Relaxed structures from a DFT study of interstitial Co at the Lomer edge dislocation in Si (Fd-3m)

They can include metastable forms and reference structures, such as a clean host or a free molecule. Learned potentials proposed many of the starting structures, and made any amorphous part.

The defect in the dipole's cell (CoSi560, charge -1), relaxed in r2SCAN:
561
Lattice="19.118 -19.3038 -1.9265 19.1181 19.3038 1.9234 0 0 15.3992" pbc="T T T"
Si 19.244 -17.204 0.029
Si 17.405 -15.835 0.007
Si 21.246 -15.838 0.009
Si 15.893 -11.684 -0.002
Si 19.628 -11.739 -0.001
Si 23.47 -11.729 -0.001
Si 12.127 -11.563 -0.002
Si 25.446 -10.368 -0.002
Si 10.195 -10.297 -0.001
Si 14.049 -10.297 -0.001
Si 17.78 -10.321 -0.001
Si 21.548 -10.345 -0.002
Si 8.267 -6.473 -0.001
Si 12.109 -6.473 -0.001
Si 15.819 -6.312 -0.001
Si 19.52 -6.196 -0.002
Si 23.379 -6.171 -0.002
Si 31.211 -6.07 -0.002
Si 27.322 -6.046 -0.002
Si 10.188 -5.239 -0.001
Si 6.484 -5.023 -0.001
Si 13.892 -5.024 -0.001
Si 17.569 -4.816 -0.002
Si 21.381 -4.807 -0.002
Si 33.253 -4.786 -0.003
Si 25.264 -4.744 -0.002
Si 29.262 -4.584 -0.002
Co 34.151 -1.574 -0.001
Si 9.008 -1.245 -0.001
Si 11.388 -1.247 -0.001
Si 5.433 -0.763 0
Si 14.975 -0.763 -0.002
Si 1.591 -0.708 0
Si 18.846 -0.707 -0.001
Si 22.722 -0.667 -0.002
Si 31.959 -0.739 -0.001
Si 26.671 -0.55 -0.002
Si 36.187 -0.533 -0.002
Si 33.374 -3.288 1.812
Si 35.59 -1.92 1.824
Si 18.847 -18.586 1.922
Si 17.587 -14.482 1.928
Si 21.409 -14.479 1.934
Si 19.536 -13.103 1.928
Si 23.404 -13.125 1.928
Si 15.829 -12.995 1.925
Si 10.191 -9.015 1.923
Si 14.046 -9.013 1.924
Si 17.778 -8.985 1.924
Si 21.544 -8.956 1.924
Si 25.44 -8.937 1.925
Si 29.299 -8.934 1.93
Si 8.26 -7.749 1.924
Si 12.122 -7.749 1.924
Si 15.888 -7.624 1.924
Si 19.62 -7.562 1.924
Si 23.46 -7.57 1.924
Si 27.361 -7.489 1.926
Si 10.191 -3.993 1.924
Si 6.581 -3.721 1.925
Si 13.802 -3.723 1.924
Si 17.38 -3.459 1.923
Si 21.2 -3.436 1.923
Si 25.13 -3.346 1.923
Si 29.224 -3.143 1.944
Si 8.504 -2.478 1.924
Si 11.881 -2.479 1.926
Si 4.986 -2.095 1.923
Si 15.396 -2.097 1.923
Si 19.188 -2.052 1.924
Si 23.037 -2.022 1.924
Si 31.423 -1.952 1.939
Si 27.017 -1.908 1.925
Si 7.946 1.898 1.926
Si 12.45 1.897 1.924
Si 3.952 2.029 1.927
Si 16.451 2.024 1.924
Si 20.311 2.056 1.923
Si 24.111 2.097 1.922
Si 34.556 2.085 1.911
Si 27.65 2.451 1.902
Si 31.034 2.454 1.915
Si 10.196 3.114 1.925
Si 6.052 3.348 1.926
Si 14.344 3.345 1.924
Si 18.292 3.44 1.924
Si 22.123 3.461 1.923
Si 25.725 3.704 1.915
Si 32.952 3.706 1.92
Si 29.338 3.968 1.913
Si 8.256 7.484 1.925
Si 12.129 7.487 1.924
Si 16.034 7.576 1.924
Si 19.877 7.567 1.923
Si 23.613 7.621 1.922
Si 27.383 7.74 1.921
Si 10.189 8.928 1.924
Si 14.053 8.94 1.924
Si 17.952 8.963 1.924
Si 21.724 8.986 1.923
Si 25.459 9.006 1.923
Si 23.671 12.998 1.923
Si 19.955 13.122 1.924
Si 16.083 13.155 1.924
Si 18.09 14.515 1.924
Si 21.917 14.493 1.924
Si 19.2 -17.247 3.847
Si 21.216 -15.862 3.849
Si 17.385 -15.847 3.846
Si 15.892 -11.682 3.849
Si 12.125 -11.565 3.846
Si 14.046 -10.297 3.849
Si 17.78 -10.32 3.85
Si 8.27 -6.474 3.85
Si 12.111 -6.474 3.849
Si 15.821 -6.311 3.849
Si 19.523 -6.194 3.848
Si 23.387 -6.168 3.849
Si 31.283 -6.008 3.83
Si 10.19 -5.239 3.849
Si 6.487 -5.024 3.849
Si 13.893 -5.024 3.849
Si 17.571 -4.816 3.848
Si 21.386 -4.806 3.848
Si 25.276 -4.742 3.849
Si 33.354 -4.68 3.79
Si 9.001 -1.244 3.849
Si 11.383 -1.244 3.849
Si 5.409 -0.763 3.849
Si 14.973 -0.763 3.849
Si 1.535 -0.705 3.845
Si 18.844 -0.707 3.849
Si 22.717 -0.666 3.849
Si 35.899 -0.66 3.814
Si 31.945 -0.566 3.825
Si 26.658 -0.547 3.848
Si 7.545 0.547 3.849
Si 12.839 0.546 3.849
Si 3.602 0.671 3.849
Si 16.781 0.67 3.849
Si 20.654 0.712 3.849
Si 24.528 0.765 3.849
Si 34.086 0.76 3.832
Si 28.128 1.236 3.843
Si 30.51 1.238 3.847
Si 14.218 4.744 3.849
Si 18.112 4.812 3.849
Si 21.929 4.818 3.848
Si 25.618 5.011 3.84
Si 33.025 5.015 3.842
Si 29.321 5.221 3.838
Si 12.156 6.04 3.85
Si 16.109 6.173 3.849
Si 19.977 6.199 3.848
Si 23.689 6.304 3.844
Si 27.401 6.46 3.843
Si 31.239 6.462 3.844
Si 21.718 10.325 3.847
Si 25.454 10.292 3.847
Si 14.048 10.377 3.848
Si 17.947 10.357 3.847
Si 16.027 11.747 3.846
Si 19.873 11.749 3.847
Si 23.61 11.682 3.847
Si 18.259 15.9 3.836
Si 22.111 15.853 3.847
Si 20.297 17.257 3.844
Si 19.627 -11.738 3.852
Si 23.47 -11.728 3.853
Si 25.446 -10.367 3.852
Si 21.548 -10.345 3.851
Si 27.333 -6.049 3.857
Si 29.283 -4.592 3.856
Si 10.196 4.576 3.85
Si 6.174 4.745 3.852
Si 8.233 6.039 3.851
Si 12.108 11.814 3.855
Si 18.846 -18.588 5.773
Si 17.574 -14.493 5.773
Si 21.394 -14.494 5.773
Si 19.526 -13.11 5.773
Si 23.394 -13.135 5.773
Si 15.824 -12.996 5.774
Si 10.192 -9.018 5.774
Si 14.045 -9.013 5.774
Si 17.779 -8.983 5.774
Si 21.547 -8.953 5.773
Si 25.445 -8.935 5.776
Si 29.316 -8.915 5.769
Si 8.261 -7.751 5.774
Si 12.122 -7.75 5.774
Si 15.888 -7.625 5.774
Si 19.622 -7.561 5.773
Si 23.464 -7.569 5.774
Si 27.366 -7.488 5.778
Si 10.191 -3.993 5.774
Si 6.579 -3.722 5.774
Si 13.801 -3.722 5.774
Si 17.384 -3.459 5.773
Si 21.21 -3.435 5.773
Si 25.157 -3.341 5.773
Si 33.467 -3.333 5.758
Si 29.307 -3.115 5.77
Si 8.502 -2.478 5.774
Si 11.879 -2.478 5.774
Si 4.983 -2.098 5.774
Si 15.397 -2.097 5.773
Si 19.193 -2.052 5.773
Si 23.051 -2.02 5.773
Si 35.568 -2.003 5.756
Si 27.053 -1.896 5.772
Si 31.565 -1.894 5.767
Si 7.938 1.897 5.775
Si 12.448 1.897 5.774
Si 3.937 2.023 5.774
Si 16.449 2.025 5.774
Si 20.306 2.057 5.773
Si 24.103 2.099 5.773
Si 34.514 2.088 5.763
Si 27.626 2.471 5.768
Si 31.004 2.473 5.771
Si 10.193 3.113 5.775
Si 6.043 3.344 5.775
Si 14.342 3.346 5.775
Si 18.289 3.441 5.774
Si 22.116 3.463 5.774
Si 25.705 3.718 5.771
Si 32.926 3.719 5.771
Si 29.314 3.986 5.771
Si 8.255 7.483 5.779
Si 12.13 7.488 5.775
Si 16.034 7.577 5.774
Si 19.876 7.569 5.773
Si 23.614 7.62 5.77
Si 27.382 7.738 5.769
Si 10.188 8.925 5.779
Si 14.054 8.943 5.774
Si 17.952 8.965 5.773
Si 21.724 8.986 5.771
Si 25.459 9.005 5.771
Si 29.312 9.006 5.771
Si 23.676 12.995 5.772
Si 19.966 13.122 5.769
Si 16.102 13.16 5.763
Si 18.103 14.515 5.759
Si 21.925 14.492 5.77
Si 19.199 -17.247 7.7
Si 21.215 -15.863 7.697
Si 17.385 -15.847 7.7
Si 15.892 -11.682 7.698
Si 19.627 -11.739 7.695
Si 23.47 -11.73 7.693
Si 12.125 -11.565 7.701
Si 25.445 -10.37 7.695
Si 14.046 -10.298 7.699
Si 17.78 -10.32 7.697
Si 21.549 -10.345 7.695
Si 8.27 -6.474 7.699
Si 12.111 -6.474 7.699
Si 15.821 -6.311 7.698
Si 19.526 -6.194 7.698
Si 23.392 -6.166 7.698
Si 27.347 -6.035 7.698
Si 31.277 -6.025 7.697
Si 10.19 -5.239 7.699
Si 6.487 -5.024 7.699
Si 13.894 -5.024 7.699
Si 17.573 -4.816 7.698
Si 21.389 -4.806 7.698
Si 25.283 -4.739 7.697
Si 33.337 -4.725 7.697
Si 29.308 -4.57 7.698
Si 9 -1.245 7.699
Si 11.382 -1.244 7.699
Si 5.407 -0.765 7.699
Si 14.974 -0.763 7.698
Si 1.534 -0.708 7.699
Si 18.845 -0.708 7.698
Si 22.719 -0.666 7.698
Si 35.903 -0.667 7.697
Si 31.959 -0.551 7.698
Si 26.663 -0.546 7.698
Si 7.543 0.545 7.699
Si 12.839 0.546 7.699
Si 3.599 0.669 7.699
Si 16.781 0.67 7.698
Si 20.655 0.713 7.698
Si 24.528 0.766 7.698
Si 34.094 0.765 7.697
Si 28.124 1.242 7.697
Si 30.506 1.242 7.698
Si 10.194 4.575 7.699
Si 6.169 4.742 7.7
Si 14.218 4.745 7.699
Si 18.11 4.813 7.699
Si 21.926 4.82 7.699
Si 25.609 5.019 7.698
Si 33.016 5.018 7.697
Si 29.312 5.231 7.697
Si 8.23 6.037 7.701
Si 12.155 6.04 7.7
Si 16.108 6.175 7.699
Si 19.974 6.202 7.699
Si 23.682 6.31 7.698
Si 27.393 6.468 7.698
Si 31.233 6.467 7.697
Si 21.72 10.323 7.697
Si 25.456 10.289 7.698
Si 14.056 10.382 7.697
Si 17.949 10.361 7.695
Si 23.613 11.68 7.697
Si 12.136 11.843 7.689
Si 16.031 11.753 7.692
Si 19.876 11.751 7.695
Si 22.112 15.847 7.697
Si 18.283 15.875 7.692
Si 20.303 17.255 7.695
Si 18.846 -18.586 9.624
Si 17.587 -14.482 9.618
Si 21.409 -14.48 9.612
Si 19.535 -13.103 9.618
Si 23.403 -13.127 9.616
Si 15.829 -12.995 9.622
Si 10.192 -9.016 9.624
Si 14.046 -9.013 9.623
Si 17.779 -8.985 9.623
Si 21.546 -8.956 9.621
Si 25.443 -8.937 9.618
Si 29.315 -8.916 9.625
Si 8.26 -7.749 9.624
Si 12.123 -7.749 9.624
Si 15.889 -7.625 9.623
Si 19.622 -7.562 9.622
Si 23.463 -7.57 9.621
Si 27.365 -7.49 9.617
Si 10.191 -3.993 9.624
Si 6.579 -3.722 9.624
Si 13.801 -3.722 9.623
Si 17.384 -3.459 9.623
Si 21.21 -3.435 9.623
Si 25.157 -3.342 9.622
Si 33.467 -3.333 9.636
Si 29.307 -3.115 9.625
Si 8.502 -2.478 9.623
Si 11.879 -2.478 9.624
Si 4.983 -2.098 9.625
Si 15.397 -2.097 9.623
Si 19.193 -2.052 9.623
Si 23.051 -2.02 9.623
Si 35.568 -2.004 9.638
Si 27.053 -1.896 9.623
Si 31.565 -1.894 9.629
Si 7.938 1.896 9.623
Si 12.448 1.897 9.623
Si 3.936 2.022 9.624
Si 16.449 2.025 9.623
Si 20.306 2.057 9.623
Si 24.103 2.099 9.623
Si 34.514 2.088 9.63
Si 27.626 2.471 9.626
Si 31.004 2.473 9.624
Si 10.193 3.113 9.623
Si 6.042 3.343 9.623
Si 14.342 3.345 9.624
Si 18.289 3.441 9.623
Si 22.116 3.463 9.623
Si 25.705 3.718 9.624
Si 32.926 3.719 9.624
Si 29.314 3.986 9.624
Si 8.261 7.49 9.623
Si 12.132 7.491 9.623
Si 16.036 7.58 9.624
Si 19.875 7.571 9.624
Si 23.614 7.62 9.626
Si 27.382 7.738 9.626
Si 10.198 8.939 9.623
Si 14.056 8.947 9.624
Si 17.952 8.971 9.624
Si 21.724 8.987 9.624
Si 25.459 9.005 9.625
Si 29.312 9.006 9.623
Si 23.677 12.994 9.622
Si 16.107 13.148 9.624
Si 19.97 13.116 9.623
Si 18.108 14.51 9.623
Si 21.925 14.49 9.623
Si 19.244 -17.204 11.517
Si 17.405 -15.835 11.539
Si 21.246 -15.838 11.536
Si 15.893 -11.684 11.549
Si 19.627 -11.74 11.546
Si 23.469 -11.73 11.545
Si 12.127 -11.563 11.549
Si 25.446 -10.369 11.544
Si 10.195 -10.297 11.549
Si 14.049 -10.297 11.548
Si 17.78 -10.321 11.547
Si 21.548 -10.346 11.546
Si 8.27 -6.473 11.549
Si 12.111 -6.474 11.548
Si 15.821 -6.312 11.548
Si 19.523 -6.195 11.547
Si 23.387 -6.169 11.545
Si 27.333 -6.05 11.538
Si 10.19 -5.239 11.549
Si 6.487 -5.023 11.549
Si 13.894 -5.024 11.548
Si 17.572 -4.816 11.548
Si 21.386 -4.807 11.547
Si 25.276 -4.743 11.545
Si 29.283 -4.592 11.539
Si 9.001 -1.245 11.548
Si 11.383 -1.244 11.549
Si 5.409 -0.763 11.55
Si 14.974 -0.763 11.548
Si 18.845 -0.707 11.548
Si 22.717 -0.666 11.547
Si 26.658 -0.547 11.548
Si 7.545 0.546 11.549
Si 12.839 0.546 11.548
Si 16.781 0.67 11.548
Si 20.654 0.712 11.547
Si 24.528 0.765 11.547
Si 30.51 1.238 11.548
Si 10.196 4.576 11.547
Si 6.174 4.744 11.545
Si 14.219 4.745 11.548
Si 18.112 4.813 11.548
Si 21.929 4.819 11.549
Si 8.234 6.038 11.544
Si 12.157 6.041 11.547
Si 16.11 6.174 11.548
Si 19.976 6.201 11.548
Si 31.238 6.462 11.55
Si 21.718 10.325 11.549
Si 25.454 10.292 11.548
Si 23.611 11.682 11.549
Si 22.112 15.847 11.549
Si 31.282 -6.009 11.564
Si 33.353 -4.682 11.602
Si 1.535 -0.705 11.553
Si 35.898 -0.661 11.58
Si 31.945 -0.566 11.57
Si 3.602 0.671 11.55
Si 34.086 0.76 11.561
Si 28.128 1.236 11.552
Si 25.617 5.011 11.555
Si 33.024 5.015 11.552
Si 29.321 5.221 11.557
Si 23.688 6.304 11.551
Si 27.401 6.461 11.552
Si 14.055 10.382 11.551
Si 17.948 10.361 11.552
Si 12.135 11.842 11.558
Si 16.03 11.753 11.556
Si 19.875 11.752 11.552
Si 18.283 15.874 11.554
Si 20.303 17.255 11.551
Si 19.001 -18.491 13.473
Si 17.587 -14.487 13.473
Si 21.406 -14.482 13.472
Si 19.533 -13.105 13.472
Si 23.403 -13.128 13.472
Si 15.829 -12.998 13.473
Si 10.192 -9.015 13.474
Si 14.046 -9.013 13.473
Si 17.778 -8.986 13.473
Si 21.545 -8.956 13.471
Si 25.44 -8.937 13.47
Si 29.299 -8.934 13.464
Si 8.26 -7.749 13.474
Si 12.123 -7.749 13.473
Si 15.889 -7.625 13.473
Si 19.62 -7.563 13.472
Si 23.46 -7.571 13.471
Si 27.361 -7.489 13.469
Si 10.191 -3.993 13.473
Si 6.581 -3.721 13.474
Si 13.802 -3.723 13.473
Si 17.38 -3.459 13.472
Si 21.2 -3.436 13.472
Si 25.13 -3.347 13.471
Si 29.225 -3.143 13.452
Si 8.504 -2.478 13.474
Si 11.881 -2.48 13.473
Si 4.986 -2.095 13.476
Si 15.396 -2.097 13.473
Si 19.188 -2.052 13.473
Si 23.038 -2.023 13.472
Si 31.426 -1.952 13.457
Si 27.017 -1.908 13.47
Si 7.946 1.898 13.472
Si 12.45 1.897 13.473
Si 3.952 2.028 13.471
Si 16.451 2.025 13.473
Si 20.311 2.057 13.473
Si 24.111 2.097 13.474
Si 34.556 2.085 13.483
Si 27.65 2.452 13.492
Si 31.034 2.454 13.48
Si 10.197 3.114 13.472
Si 6.053 3.348 13.471
Si 14.344 3.346 13.473
Si 18.292 3.44 13.473
Si 22.123 3.461 13.473
Si 25.725 3.704 13.48
Si 32.952 3.706 13.474
Si 29.339 3.968 13.482
Si 8.255 7.482 13.469
Si 12.13 7.488 13.473
Si 16.034 7.577 13.474
Si 19.876 7.569 13.474
Si 23.613 7.622 13.474
Si 27.382 7.741 13.474
Si 10.188 8.925 13.469
Si 14.054 8.943 13.474
Si 17.952 8.965 13.475
Si 21.723 8.987 13.474
Si 25.458 9.006 13.473
Si 23.676 12.996 13.473
Si 19.965 13.122 13.478
Si 16.102 13.159 13.485
Si 18.102 14.516 13.489
Si 21.924 14.492 13.476
Si 33.375 -3.29 13.58
Si 35.589 -1.921 13.571
Si 7.559 0.548 15.399
Si 12.841 0.546 15.398
Si 3.636 0.675 15.399
Si 16.783 0.67 15.398
Si 20.658 0.712 15.397
Si 34.234 0.742 15.397
Si 24.537 0.762 15.398
Si 28.197 1.194 15.397
Si 30.622 1.177 15.397
Si 10.196 4.575 15.398
Si 6.174 4.744 15.398
Si 14.219 4.744 15.398
Si 18.112 4.811 15.398
Si 21.929 4.818 15.398
Si 25.615 5.016 15.397
Si 33.023 5.013 15.397
Si 29.322 5.227 15.397
Si 8.233 6.038 15.398
Si 12.156 6.039 15.398
Si 16.109 6.173 15.398
Si 19.977 6.199 15.398
Si 23.686 6.306 15.397
Si 27.4 6.462 15.397
Si 31.241 6.464 15.397
Si 21.718 10.325 15.398
Si 25.454 10.292 15.398
Si 14.048 10.377 15.4
Si 17.947 10.357 15.4
Si 16.027 11.747 15.402
Si 19.872 11.75 15.4
Si 23.61 11.682 15.398
Si 12.108 11.814 15.392
Si 18.258 15.901 15.412
Si 22.11 15.853 15.4
Si 20.297 17.257 15.402
